Relaxed structures from a DFT study of these cases:
- the reaction MoOCl3* + H2 → MoHCl3(OH)* on amorphous Al2O3 with 7.2 OH per nm², carrying the product of O-H* + MoOCl4 → O-MoOCl3* + HCl
- the reaction MoOCl3* + H2 → MoHOCl2* + HCl on amorphous Al2O3 with 7.2 OH per nm², carrying the product of O-H* + MoOCl4 → O-MoOCl3* + HCl
- H2 adsorbed on amorphous Al2O3 with 7.2 OH per nm², carrying the product of O-H* + MoOCl4 → O-MoOCl3* + HCl

They can include metastable forms and reference structures, such as a clean host or a free molecule. Learned potentials proposed many of the starting structures, and made any amorphous part.

A slab (Al36Cl3H15MoO62), relaxed in r2SCAN+rVV10 with the first 52 atoms held:
117
Lattice="10.3634 0 0 -0.0736 10.699 0 0 0 30" pbc="T T F"
H 0.559 4.656 6
H 9.607 0.713 6.198
H 5.632 10.403 6.731
O 0.467 5.129 6.828
O 9.748 10.666 6.761
H 9.216 6.821 7.071
O 5.081 10.394 7.52
H 5.85 3.325 7.611
H 1.074 0.032 7.696
O 8.667 6.339 7.703
O 9.895 2.857 7.856
O 7.309 9.059 7.923
O 7.394 1.112 8.008
O 5.21 2.731 8.013
O 2.407 3.369 8.13
Al 9.449 4.684 8.081
Al 1.776 5.05 8.104
O 2.843 6.349 8.106
Al 8.641 10.293 8.097
O 1.708 0.529 8.281
Al 1.059 2.227 8.485
Al 5.694 1.061 8.626
O 7.882 4.029 8.639
O 9.609 8.793 8.656
Al 8.473 2.212 8.85
Al 5.698 9.097 8.78
Al 8.071 7.672 8.858
O 3.776 9.044 9.201
Al 3.864 3.176 9.336
O 0.419 4.942 9.326
O 9.387 0.712 9.424
Al 3.141 7.388 9.432
O 4.031 1.361 9.509
O 6.329 7.542 9.528
Al 2.936 10.63 9.5
O 5.972 10.427 9.972
Al 6.879 4.149 10.114
O 0.801 2.328 10.245
O 5.134 4.168 10.174
Al 10.305 8.272 10.16
O 1.593 7.613 10.329
O 9.011 7.104 10.36
O 7.605 2.534 10.503
O 2.728 4.054 10.619
Al 0.226 0.58 10.739
O 4.096 6.629 10.674
Al 0.954 4.024 10.781
O 1.936 10.629 10.955
O 7.274 5.504 11.122
Al 5.875 6.843 11.183
O 9.971 9.604 11.252
Al 4.009 4.947 11.604
Al 5.88 10.119 11.64
Al 8.89 5.936 11.702
O 10.057 4.555 11.945
Al 8.013 1.809 12.09
Al 1.993 7.276 12.081
O 9.735 1.306 12.213
O 6.37 8.455 12.201
O 4.387 10.552 12.5
O 6.882 0.545 12.581
O 2.474 5.65 12.564
O 5.24 5.968 12.615
O 0.281 7.437 12.669
Al 2.554 10.393 12.683
O 4.483 3.598 12.821
Al 10.103 9.138 12.899
O 2.756 8.529 13.062
O 7.616 3.101 13.194
O 2.302 1.442 13.284
O 8.616 5.936 13.507
O 0.898 10.23 13.525
Al 0.404 1.213 13.723
Al 3.507 2.537 13.825
Al 6.01 3.348 13.8
Al 9.691 4.369 13.805
Al 7.079 8.528 13.881
Al 5.37 0.229 14.042
O 8.828 8.623 13.962
O 0.198 2.895 14.338
Al 2.253 5.401 14.303
Al 5.147 6.152 14.319
O 5.078 1.909 14.5
O 0.548 5.523 14.523
Al 9.965 7.058 14.463
H 1.557 3.336 14.724
O 2.531 3.705 14.777
O 6.497 7.162 14.8
O 6.649 10.014 14.807
O 6.052 4.73 14.921
O 3.506 6.539 14.866
Al 2.877 8.331 14.939
O 3.933 9.957 14.901
O 9.439 0.85 14.967
Al 7.65 5.653 15.102
O 1.011 8.043 15.179
O 8.645 4.169 15.35
Al 9.214 2.53 15.697
Al 8.055 10.654 15.719
O 8.863 6.764 15.938
H 3.941 10.055 15.871
H 0.895 8.307 16.101
O 7.711 1.609 16.401
H 8.582 7.603 16.359
Cl 2.06 0.94 16.692
O 3.079 8.542 16.686
O 8.448 9.395 16.84
H 6.984 1.93 16.938
O 10.278 2.724 17.152
H 3.083 7.78 17.265
H 8.916 9.59 17.653
Cl 3.882 3.221 17.78
Cl 1.401 5.228 17.77
Mo 1.545 2.926 17.859
O 1.342 2.501 19.45
H 9.658 9.236 23.287
H 8.966 9.502 23.273

A slab (Al36Cl3H15MoO62), relaxed in r2SCAN+rVV10 with the first 52 atoms held:
117
Lattice="10.3634 0 0 -0.0736 10.699 0 0 0 30" pbc="T T F"
H 0.559 4.656 6
H 9.607 0.713 6.198
H 5.632 10.403 6.731
O 0.467 5.129 6.828
O 9.748 10.666 6.761
H 9.216 6.821 7.071
O 5.081 10.394 7.52
H 5.85 3.325 7.611
H 1.074 0.032 7.696
O 8.667 6.339 7.703
O 9.895 2.857 7.856
O 7.309 9.059 7.923
O 7.394 1.112 8.008
O 5.21 2.731 8.013
O 2.407 3.369 8.13
Al 9.449 4.684 8.081
Al 1.776 5.05 8.104
O 2.843 6.349 8.106
Al 8.641 10.293 8.097
O 1.708 0.529 8.281
Al 1.059 2.227 8.485
Al 5.694 1.061 8.626
O 7.882 4.029 8.639
O 9.609 8.793 8.656
Al 8.473 2.212 8.85
Al 5.698 9.097 8.78
Al 8.071 7.672 8.858
O 3.776 9.044 9.201
Al 3.864 3.176 9.336
O 0.419 4.942 9.326
O 9.387 0.712 9.424
Al 3.141 7.388 9.432
O 4.031 1.361 9.509
O 6.329 7.542 9.528
Al 2.936 10.63 9.5
O 5.972 10.427 9.972
Al 6.879 4.149 10.114
O 0.801 2.328 10.245
O 5.134 4.168 10.174
Al 10.305 8.272 10.16
O 1.593 7.613 10.329
O 9.011 7.104 10.36
O 7.605 2.534 10.503
O 2.728 4.054 10.619
Al 0.226 0.58 10.739
O 4.096 6.629 10.674
Al 0.954 4.024 10.781
O 1.936 10.629 10.955
O 7.274 5.504 11.122
Al 5.875 6.843 11.183
O 9.971 9.604 11.252
Al 4.009 4.947 11.604
Al 5.88 10.121 11.641
Al 8.89 5.937 11.701
O 10.056 4.555 11.945
Al 8.014 1.809 12.09
Al 1.993 7.276 12.08
O 9.735 1.305 12.214
O 6.37 8.454 12.2
O 4.387 10.551 12.502
O 6.883 0.546 12.58
O 2.474 5.65 12.564
O 5.24 5.967 12.615
O 0.281 7.436 12.668
Al 2.553 10.392 12.684
O 4.483 3.598 12.821
Al 10.102 9.138 12.899
O 2.756 8.528 13.062
O 7.618 3.101 13.196
O 2.301 1.441 13.287
O 8.615 5.936 13.506
O 0.898 10.229 13.526
Al 0.403 1.212 13.723
Al 3.507 2.537 13.825
Al 6.011 3.345 13.802
Al 9.688 4.368 13.803
Al 7.079 8.526 13.879
Al 5.366 0.226 14.047
O 8.828 8.621 13.962
O 0.196 2.893 14.337
Al 2.252 5.401 14.302
Al 5.147 6.15 14.319
O 5.076 1.908 14.502
O 0.546 5.522 14.521
Al 9.964 7.057 14.462
H 1.555 3.336 14.722
O 2.528 3.705 14.776
O 6.496 7.161 14.801
O 6.648 10.012 14.805
O 6.053 4.729 14.921
O 3.507 6.538 14.867
Al 2.876 8.33 14.939
O 3.93 9.953 14.904
O 9.443 0.847 14.971
Al 7.65 5.653 15.101
O 1.012 8.038 15.179
O 8.646 4.172 15.351
Al 9.212 2.531 15.695
Al 8.051 10.656 15.718
O 8.862 6.765 15.938
H 3.946 10.054 15.874
H 0.906 8.277 16.11
O 7.71 1.614 16.392
H 8.577 7.605 16.356
Cl 2.075 0.953 16.708
O 3.073 8.535 16.69
O 8.427 9.399 16.848
H 6.98 1.92 16.934
O 10.276 2.724 17.151
H 3.092 7.769 17.263
H 5.074 0.477 17.612
H 8.919 9.587 17.648
H 5.42 10.558 17.588
Cl 3.875 3.265 17.779
Cl 1.377 5.242 17.768
Mo 1.539 2.942 17.861
O 1.339 2.521 19.453

A slab (Al36Cl3H13MoO62), relaxed in r2SCAN+rVV10 with the first 52 atoms held:
115
Lattice="10.3634 0 0 -0.0736 10.699 0 0 0 30" pbc="T T F"
H 0.559 4.656 6
H 9.607 0.713 6.198
H 5.632 10.403 6.731
O 0.467 5.129 6.828
O 9.748 10.666 6.761
H 9.216 6.821 7.071
O 5.081 10.394 7.52
H 5.85 3.325 7.611
H 1.074 0.032 7.696
O 8.667 6.339 7.703
O 9.895 2.857 7.856
O 7.309 9.059 7.923
O 7.394 1.112 8.008
O 5.21 2.731 8.013
O 2.407 3.369 8.13
Al 9.449 4.684 8.081
Al 1.776 5.05 8.104
O 2.843 6.349 8.106
Al 8.641 10.293 8.097
O 1.708 0.529 8.281
Al 1.059 2.227 8.485
Al 5.694 1.061 8.626
O 7.882 4.029 8.639
O 9.609 8.793 8.656
Al 8.473 2.212 8.85
Al 5.698 9.097 8.78
Al 8.071 7.672 8.858
O 3.776 9.044 9.201
Al 3.864 3.176 9.336
O 0.419 4.942 9.326
O 9.387 0.712 9.424
Al 3.141 7.388 9.432
O 4.031 1.361 9.509
O 6.329 7.542 9.528
Al 2.936 10.63 9.5
O 5.972 10.427 9.972
Al 6.879 4.149 10.114
O 0.801 2.328 10.245
O 5.134 4.168 10.174
Al 10.305 8.272 10.16
O 1.593 7.613 10.329
O 9.011 7.104 10.36
O 7.605 2.534 10.503
O 2.728 4.054 10.619
Al 0.226 0.58 10.739
O 4.096 6.629 10.674
Al 0.954 4.024 10.781
O 1.936 10.629 10.955
O 7.274 5.504 11.122
Al 5.875 6.843 11.183
O 9.971 9.604 11.252
Al 4.009 4.947 11.604
Al 5.88 10.117 11.636
Al 8.893 5.932 11.708
O 10.072 4.558 11.965
Al 8.007 1.808 12.091
Al 1.987 7.283 12.08
O 9.732 1.317 12.204
O 6.366 8.446 12.185
O 4.379 10.552 12.476
O 6.879 0.542 12.576
O 2.466 5.651 12.555
O 5.236 5.969 12.617
O 0.281 7.445 12.687
Al 2.549 10.4 12.694
O 4.48 3.604 12.813
Al 10.096 9.149 12.905
O 2.749 8.53 13.064
O 7.601 3.084 13.21
O 2.279 1.467 13.267
O 8.631 5.939 13.516
O 0.893 10.243 13.53
Al 0.388 1.229 13.717
Al 3.495 2.545 13.8
Al 5.999 3.344 13.81
Al 9.72 4.38 13.841
Al 7.065 8.511 13.862
Al 5.338 0.233 14.025
O 8.815 8.638 13.969
Al 2.261 5.41 14.286
Al 5.137 6.153 14.32
O 0.163 2.881 14.39
O 5.05 1.91 14.49
Al 9.964 7.072 14.485
O 0.567 5.54 14.567
O 2.604 3.74 14.809
O 6.495 7.152 14.792
O 6.585 9.978 14.774
O 9.387 0.815 14.918
O 6.035 4.728 14.929
O 3.495 6.554 14.861
Al 2.863 8.352 14.943
O 3.837 10.036 14.856
H 1.693 3.355 14.965
Al 7.643 5.655 15.102
O 0.998 8.075 15.214
O 8.632 4.179 15.36
Al 9.126 2.5 15.637
Al 8.002 10.617 15.664
H 3.784 10.192 15.817
O 8.853 6.771 15.943
H 0.807 8.469 16.077
O 7.585 1.585 16.268
H 8.573 7.615 16.361
Cl 2.203 1.171 16.712
O 3.183 8.59 16.659
O 8.432 9.382 16.795
H 7.009 1.839 16.992
O 10.043 2.482 17.211
H 2.955 7.944 17.325
H 8.576 9.566 17.726
Mo 0.494 1.371 18.335
Cl 0.884 9.825 18.728
Cl 8.805 0.912 19.363
O 1.257 2.286 19.492

A slab (Al36Cl3H13MoO62), relaxed in r2SCAN+rVV10 with the first 52 atoms held:
115
Lattice="10.3634 0 0 -0.0736 10.699 0 0 0 32.5" pbc="T T F"
H 0.559 4.656 6
H 9.607 0.713 6.198
H 5.632 10.403 6.731
O 0.467 5.129 6.828
O 9.748 10.666 6.761
H 9.216 6.821 7.071
O 5.081 10.394 7.52
H 5.85 3.325 7.611
H 1.074 0.032 7.696
O 8.667 6.339 7.703
O 9.895 2.857 7.856
O 7.309 9.059 7.923
O 7.394 1.112 8.008
O 5.21 2.731 8.013
O 2.407 3.369 8.13
Al 9.449 4.684 8.081
Al 1.776 5.05 8.104
O 2.843 6.349 8.106
Al 8.641 10.293 8.097
O 1.708 0.529 8.281
Al 1.059 2.227 8.485
Al 5.694 1.061 8.626
O 7.882 4.029 8.639
O 9.609 8.793 8.656
Al 8.473 2.212 8.85
Al 5.698 9.097 8.78
Al 8.071 7.672 8.858
O 3.776 9.044 9.201
Al 3.864 3.176 9.336
O 0.419 4.942 9.326
O 9.387 0.712 9.424
Al 3.141 7.388 9.432
O 4.031 1.361 9.509
O 6.329 7.542 9.528
Al 2.936 10.63 9.5
O 5.972 10.427 9.972
Al 6.879 4.149 10.114
O 0.801 2.328 10.245
O 5.134 4.168 10.174
Al 10.305 8.272 10.16
O 1.593 7.613 10.329
O 9.011 7.104 10.36
O 7.605 2.534 10.503
O 2.728 4.054 10.619
Al 0.226 0.58 10.739
O 4.096 6.629 10.674
Al 0.954 4.024 10.781
O 1.936 10.629 10.955
O 7.274 5.504 11.122
Al 5.875 6.843 11.183
O 9.971 9.604 11.252
Al 4.009 4.947 11.604
Al 5.881 10.12 11.641
Al 8.89 5.937 11.702
O 10.056 4.555 11.945
Al 8.014 1.808 12.09
Al 1.992 7.276 12.08
O 9.735 1.305 12.214
O 6.37 8.454 12.201
O 4.387 10.551 12.501
O 6.883 0.545 12.581
O 2.474 5.65 12.565
O 5.24 5.967 12.615
O 0.28 7.436 12.668
Al 2.554 10.393 12.683
O 4.483 3.598 12.821
Al 10.102 9.138 12.899
O 2.756 8.529 13.062
O 7.617 3.101 13.194
O 2.302 1.441 13.285
O 8.616 5.936 13.507
O 0.898 10.229 13.526
Al 0.403 1.212 13.723
Al 3.507 2.537 13.825
Al 6.011 3.347 13.801
Al 9.688 4.368 13.804
Al 7.079 8.527 13.881
Al 5.369 0.227 14.043
O 8.828 8.622 13.962
O 0.197 2.894 14.338
Al 2.252 5.401 14.303
Al 5.147 6.151 14.319
O 5.078 1.908 14.5
O 0.546 5.522 14.522
Al 9.964 7.057 14.463
H 1.555 3.336 14.722
O 2.529 3.705 14.776
O 6.496 7.161 14.801
O 6.649 10.014 14.808
O 6.052 4.729 14.921
O 3.507 6.539 14.867
Al 2.876 8.33 14.938
O 3.933 9.956 14.902
O 9.441 0.849 14.969
Al 7.65 5.652 15.102
O 1.011 8.039 15.178
O 8.645 4.17 15.351
Al 9.214 2.53 15.698
Al 8.055 10.654 15.72
O 8.863 6.763 15.938
H 3.938 10.055 15.872
H 0.903 8.284 16.107
O 7.711 1.61 16.4
H 8.581 7.604 16.358
Cl 2.069 0.945 16.699
O 3.072 8.541 16.688
O 8.444 9.395 16.843
H 6.984 1.932 16.936
O 10.28 2.725 17.151
H 3.099 7.778 17.264
H 8.926 9.584 17.648
Cl 3.882 3.242 17.773
Cl 1.394 5.236 17.766
Mo 1.547 2.934 17.858
O 1.347 2.514 19.45

A slab (Al36Cl3H15MoO62), relaxed in r2SCAN+rVV10 with the first 52 atoms held:
117
Lattice="10.3634 0 0 -0.0736 10.699 0 0 0 32.5" pbc="T T F"
H 0.559 4.656 6
H 9.607 0.713 6.198
H 5.632 10.403 6.731
O 0.467 5.129 6.828
O 9.748 10.666 6.761
H 9.216 6.821 7.071
O 5.081 10.394 7.52
H 5.85 3.325 7.611
H 1.074 0.032 7.696
O 8.667 6.339 7.703
O 9.895 2.857 7.856
O 7.309 9.059 7.923
O 7.394 1.112 8.008
O 5.21 2.731 8.013
O 2.407 3.369 8.13
Al 9.449 4.684 8.081
Al 1.776 5.05 8.104
O 2.843 6.349 8.106
Al 8.641 10.293 8.097
O 1.708 0.529 8.281
Al 1.059 2.227 8.485
Al 5.694 1.061 8.626
O 7.882 4.029 8.639
O 9.609 8.793 8.656
Al 8.473 2.212 8.85
Al 5.698 9.097 8.78
Al 8.071 7.672 8.858
O 3.776 9.044 9.201
Al 3.864 3.176 9.336
O 0.419 4.942 9.326
O 9.387 0.712 9.424
Al 3.141 7.388 9.432
O 4.031 1.361 9.509
O 6.329 7.542 9.528
Al 2.936 10.63 9.5
O 5.972 10.427 9.972
Al 6.879 4.149 10.114
O 0.801 2.328 10.245
O 5.134 4.168 10.174
Al 10.305 8.272 10.16
O 1.593 7.613 10.329
O 9.011 7.104 10.36
O 7.605 2.534 10.503
O 2.728 4.054 10.619
Al 0.226 0.58 10.739
O 4.096 6.629 10.674
Al 0.954 4.024 10.781
O 1.936 10.629 10.955
O 7.274 5.504 11.122
Al 5.875 6.843 11.183
O 9.971 9.604 11.252
Al 4.009 4.947 11.604
Al 5.88 10.119 11.64
Al 8.89 5.936 11.702
O 10.057 4.555 11.945
Al 8.013 1.809 12.09
Al 1.992 7.276 12.081
O 9.735 1.306 12.213
O 6.371 8.455 12.201
O 4.386 10.551 12.499
O 6.881 0.546 12.581
O 2.473 5.65 12.564
O 5.24 5.968 12.615
O 0.281 7.437 12.669
Al 2.554 10.393 12.684
O 4.483 3.598 12.82
Al 10.102 9.138 12.9
O 2.756 8.529 13.062
O 7.616 3.101 13.193
O 2.302 1.442 13.284
O 8.616 5.937 13.507
O 0.898 10.23 13.525
Al 0.403 1.213 13.722
Al 3.507 2.537 13.824
Al 6.01 3.348 13.8
Al 9.69 4.37 13.805
Al 7.078 8.527 13.881
Al 5.37 0.229 14.041
O 8.828 8.623 13.963
O 0.197 2.894 14.338
Al 2.253 5.401 14.302
Al 5.147 6.151 14.319
O 5.078 1.909 14.5
O 0.548 5.524 14.523
Al 9.965 7.058 14.464
H 1.557 3.336 14.723
O 2.53 3.705 14.776
O 6.496 7.162 14.8
O 6.648 10.014 14.807
O 6.052 4.73 14.921
O 3.506 6.539 14.866
Al 2.877 8.331 14.938
O 3.931 9.959 14.9
O 9.439 0.85 14.966
Al 7.65 5.653 15.101
O 1.011 8.044 15.179
O 8.645 4.169 15.35
Al 9.213 2.53 15.697
Al 8.054 10.654 15.718
O 8.863 6.763 15.938
H 3.937 10.059 15.869
H 0.892 8.313 16.1
O 7.711 1.608 16.401
H 8.582 7.603 16.36
Cl 2.061 0.941 16.696
O 3.084 8.542 16.685
O 8.45 9.396 16.84
H 6.982 1.93 16.934
O 10.276 2.723 17.152
H 3.079 7.782 17.267
H 8.902 9.594 17.661
Cl 3.878 3.231 17.776
Cl 1.393 5.23 17.77
Mo 1.542 2.928 17.86
O 1.342 2.504 19.451
H 0.638 0.267 25.035
H 0.054 0.723 25.036

A slab (Al36Cl3H15MoO62), relaxed in r2SCAN+rVV10 with the first 52 atoms held:
117
Lattice="10.3634 0 0 -0.0736 10.699 0 0 0 32.5" pbc="T T F"
H 0.559 4.656 6
H 9.607 0.713 6.198
H 5.632 10.403 6.731
O 0.467 5.129 6.828
O 9.748 10.666 6.761
H 9.216 6.821 7.071
O 5.081 10.394 7.52
H 5.85 3.325 7.611
H 1.074 0.032 7.696
O 8.667 6.339 7.703
O 9.895 2.857 7.856
O 7.309 9.059 7.923
O 7.394 1.112 8.008
O 5.21 2.731 8.013
O 2.407 3.369 8.13
Al 9.449 4.684 8.081
Al 1.776 5.05 8.104
O 2.843 6.349 8.106
Al 8.641 10.293 8.097
O 1.708 0.529 8.281
Al 1.059 2.227 8.485
Al 5.694 1.061 8.626
O 7.882 4.029 8.639
O 9.609 8.793 8.656
Al 8.473 2.212 8.85
Al 5.698 9.097 8.78
Al 8.071 7.672 8.858
O 3.776 9.044 9.201
Al 3.864 3.176 9.336
O 0.419 4.942 9.326
O 9.387 0.712 9.424
Al 3.141 7.388 9.432
O 4.031 1.361 9.509
O 6.329 7.542 9.528
Al 2.936 10.63 9.5
O 5.972 10.427 9.972
Al 6.879 4.149 10.114
O 0.801 2.328 10.245
O 5.134 4.168 10.174
Al 10.305 8.272 10.16
O 1.593 7.613 10.329
O 9.011 7.104 10.36
O 7.605 2.534 10.503
O 2.728 4.054 10.619
Al 0.226 0.58 10.739
O 4.096 6.629 10.674
Al 0.954 4.024 10.781
O 1.936 10.629 10.955
O 7.274 5.504 11.122
Al 5.875 6.843 11.183
O 9.971 9.604 11.252
Al 4.009 4.947 11.604
Al 5.883 10.119 11.641
Al 8.888 5.938 11.707
O 10.055 4.555 11.945
Al 8.017 1.808 12.089
Al 1.994 7.275 12.08
O 9.737 1.304 12.214
O 6.371 8.454 12.204
O 4.389 10.551 12.502
O 6.884 0.547 12.58
O 2.475 5.65 12.564
O 5.24 5.968 12.613
O 0.281 7.436 12.666
Al 2.556 10.392 12.682
O 4.486 3.594 12.816
Al 10.104 9.138 12.899
O 2.759 8.528 13.06
O 7.628 3.1 13.197
O 2.305 1.439 13.288
O 8.613 5.935 13.515
O 0.901 10.228 13.525
Al 0.407 1.212 13.723
Al 3.511 2.536 13.824
Al 6.016 3.346 13.794
Al 9.681 4.367 13.805
Al 7.081 8.522 13.885
Al 5.374 0.226 14.043
O 8.83 8.623 13.962
O 0.197 2.893 14.336
Al 2.254 5.401 14.302
Al 5.153 6.148 14.317
O 5.083 1.907 14.498
O 0.547 5.518 14.519
Al 9.967 7.053 14.456
H 1.556 3.336 14.716
O 2.531 3.703 14.774
O 6.497 7.16 14.812
O 6.655 10.014 14.809
O 6.052 4.723 14.912
O 3.511 6.536 14.866
Al 2.882 8.327 14.936
O 3.943 9.948 14.904
O 9.452 0.846 14.977
Al 7.649 5.652 15.141
O 1.019 8.035 15.172
O 8.65 4.169 15.362
Al 9.223 2.529 15.701
Al 8.062 10.652 15.72
O 8.883 6.777 15.939
H 3.956 10.038 15.875
H 0.914 8.266 16.105
O 7.721 1.608 16.404
H 8.601 7.621 16.352
Cl 2.104 0.955 16.71
O 3.075 8.536 16.687
O 8.445 9.395 16.847
H 6.986 1.932 16.928
O 10.296 2.724 17.15
H 3.102 7.77 17.26
H 6.568 5.332 17.387
H 7.224 5.63 17.587
H 8.951 9.587 17.638
Cl 3.901 3.282 17.761
Cl 1.392 5.246 17.755
Mo 1.563 2.944 17.85
O 1.372 2.53 19.445

A slab (Al36Cl3H13MoO62), relaxed in r2SCAN+rVV10 with the first 52 atoms held:
115
Lattice="10.3634 0 0 -0.0736 10.699 0 0 0 32.5" pbc="T T F"
H 0.559 4.656 6
H 9.607 0.713 6.198
H 5.632 10.403 6.731
O 0.467 5.129 6.828
O 9.748 10.666 6.761
H 9.216 6.821 7.071
O 5.081 10.394 7.52
H 5.85 3.325 7.611
H 1.074 0.032 7.696
O 8.667 6.339 7.703
O 9.895 2.857 7.856
O 7.309 9.059 7.923
O 7.394 1.112 8.008
O 5.21 2.731 8.013
O 2.407 3.369 8.13
Al 9.449 4.684 8.081
Al 1.776 5.05 8.104
O 2.843 6.349 8.106
Al 8.641 10.293 8.097
O 1.708 0.529 8.281
Al 1.059 2.227 8.485
Al 5.694 1.061 8.626
O 7.882 4.029 8.639
O 9.609 8.793 8.656
Al 8.473 2.212 8.85
Al 5.698 9.097 8.78
Al 8.071 7.672 8.858
O 3.776 9.044 9.201
Al 3.864 3.176 9.336
O 0.419 4.942 9.326
O 9.387 0.712 9.424
Al 3.141 7.388 9.432
O 4.031 1.361 9.509
O 6.329 7.542 9.528
Al 2.936 10.63 9.5
O 5.972 10.427 9.972
Al 6.879 4.149 10.114
O 0.801 2.328 10.245
O 5.134 4.168 10.174
Al 10.305 8.272 10.16
O 1.593 7.613 10.329
O 9.011 7.104 10.36
O 7.605 2.534 10.503
O 2.728 4.054 10.619
Al 0.226 0.58 10.739
O 4.096 6.629 10.674
Al 0.954 4.024 10.781
O 1.936 10.629 10.955
O 7.274 5.504 11.122
Al 5.875 6.843 11.183
O 9.971 9.604 11.252
Al 4.009 4.947 11.604
Al 5.878 10.118 11.635
Al 8.894 5.93 11.706
O 10.084 4.572 11.965
Al 8.006 1.807 12.09
Al 1.998 7.285 12.086
O 9.724 1.307 12.198
O 6.358 8.446 12.183
O 4.38 10.565 12.477
O 6.884 0.535 12.578
O 2.481 5.649 12.582
O 5.234 5.965 12.62
O 0.296 7.454 12.692
Al 2.551 10.417 12.698
O 4.494 3.575 12.765
Al 10.106 9.157 12.906
O 2.756 8.547 13.059
O 7.603 3.078 13.214
O 2.277 1.494 13.298
O 8.643 5.946 13.515
O 0.897 10.263 13.526
Al 0.376 1.247 13.711
Al 3.518 2.554 13.798
Al 6 3.36 13.787
Al 9.748 4.396 13.851
Al 7.067 8.517 13.854
Al 5.342 0.243 14.021
O 8.815 8.641 13.953
Al 2.275 5.441 14.319
Al 5.134 6.164 14.324
O 0.108 2.876 14.357
O 5.073 1.921 14.485
Al 9.967 7.083 14.48
O 0.582 5.553 14.58
O 6.499 7.158 14.786
O 6.571 9.972 14.777
O 9.401 0.794 14.948
O 2.891 3.855 14.873
O 6.037 4.736 14.918
O 3.504 6.615 14.871
Al 2.862 8.389 14.941
O 3.795 10.096 14.856
Al 7.646 5.667 15.096
O 0.997 8.094 15.198
O 8.633 4.203 15.371
Al 9.093 2.506 15.581
Al 7.985 10.624 15.67
H 2.667 3.671 15.804
H 3.736 10.276 15.812
O 8.852 6.793 15.939
H 0.842 8.445 16.085
O 7.557 1.604 16.218
H 8.545 7.632 16.348
H 6.821 1.926 16.741
O 3.119 8.647 16.669
O 8.31 9.395 16.843
O 9.964 2.488 17.216
Cl 3.266 1.704 17.302
H 3.041 7.937 17.304
H 8.909 9.599 17.566
Cl 1.81 4.43 17.724
Cl 0.776 10.588 18.044
Mo 1.085 2.202 18.104
O 0.825 2.405 19.734

A slab (Al36Cl3H15MoO62), relaxed in r2SCAN+rVV10 with the first 52 atoms held:
117
Lattice="10.3634 0 0 -0.0736 10.699 0 0 0 32.5" pbc="T T F"
H 0.559 4.656 6
H 9.607 0.713 6.198
H 5.632 10.403 6.731
O 0.467 5.129 6.828
O 9.748 10.666 6.761
H 9.216 6.821 7.071
O 5.081 10.394 7.52
H 5.85 3.325 7.611
H 1.074 0.032 7.696
O 8.667 6.339 7.703
O 9.895 2.857 7.856
O 7.309 9.059 7.923
O 7.394 1.112 8.008
O 5.21 2.731 8.013
O 2.407 3.369 8.13
Al 9.449 4.684 8.081
Al 1.776 5.05 8.104
O 2.843 6.349 8.106
Al 8.641 10.293 8.097
O 1.708 0.529 8.281
Al 1.059 2.227 8.485
Al 5.694 1.061 8.626
O 7.882 4.029 8.639
O 9.609 8.793 8.656
Al 8.473 2.212 8.85
Al 5.698 9.097 8.78
Al 8.071 7.672 8.858
O 3.776 9.044 9.201
Al 3.864 3.176 9.336
O 0.419 4.942 9.326
O 9.387 0.712 9.424
Al 3.141 7.388 9.432
O 4.031 1.361 9.509
O 6.329 7.542 9.528
Al 2.936 10.63 9.5
O 5.972 10.427 9.972
Al 6.879 4.149 10.114
O 0.801 2.328 10.245
O 5.134 4.168 10.174
Al 10.305 8.272 10.16
O 1.593 7.613 10.329
O 9.011 7.104 10.36
O 7.605 2.534 10.503
O 2.728 4.054 10.619
Al 0.226 0.58 10.739
O 4.096 6.629 10.674
Al 0.954 4.024 10.781
O 1.936 10.629 10.955
O 7.274 5.504 11.122
Al 5.875 6.843 11.183
O 9.971 9.604 11.252
Al 4.009 4.947 11.604
Al 5.887 10.11 11.632
Al 8.895 5.929 11.709
O 10.073 4.553 11.965
Al 8.004 1.811 12.092
Al 1.981 7.279 12.077
O 9.729 1.322 12.19
O 6.365 8.443 12.188
O 4.386 10.541 12.462
O 6.877 0.541 12.579
O 2.479 5.663 12.576
O 5.234 5.974 12.622
O 0.267 7.43 12.669
Al 2.558 10.405 12.7
O 4.474 3.609 12.817
Al 10.093 9.142 12.904
O 2.728 8.532 13.062
O 7.601 3.097 13.201
O 2.284 1.466 13.287
O 8.619 5.911 13.521
O 0.889 10.241 13.53
Al 0.373 1.223 13.699
Al 3.492 2.558 13.822
Al 5.998 3.349 13.805
Al 9.712 4.354 13.843
Al 7.056 8.509 13.867
O 8.803 8.611 13.943
Al 5.346 0.24 14.005
Al 2.257 5.445 14.311
Al 5.133 6.165 14.325
O 0.175 2.866 14.387
O 5.06 1.91 14.477
Al 9.933 7.048 14.455
O 0.554 5.527 14.56
O 2.604 3.768 14.813
O 6.49 7.154 14.808
O 6.569 9.977 14.783
O 3.776 10.061 14.829
O 9.344 0.804 14.862
O 6.029 4.731 14.929
O 3.497 6.615 14.892
Al 2.798 8.392 14.934
H 1.693 3.382 14.966
Al 7.643 5.629 15.117
O 0.956 8.057 15.177
O 8.641 4.144 15.383
Al 9.167 2.464 15.661
H 3.536 10.508 15.668
Al 7.999 10.611 15.683
O 8.848 6.758 15.939
H 0.793 8.238 16.113
H 8.558 7.608 16.346
O 7.646 1.57 16.351
O 2.79 8.651 16.724
O 8.364 9.335 16.789
Cl 2.978 1.409 17
O 10.258 2.262 17.109
H 7.166 1.782 17.155
H 3.605 8.665 17.228
H 1.792 9.761 17.301
H 8.802 9.556 17.617
O 0.95 10.222 17.644
Mo 0.807 1.251 18.238
H 1.754 2.598 18.39
Cl 9.122 0.752 19.312
Cl 1.69 1.283 20.364
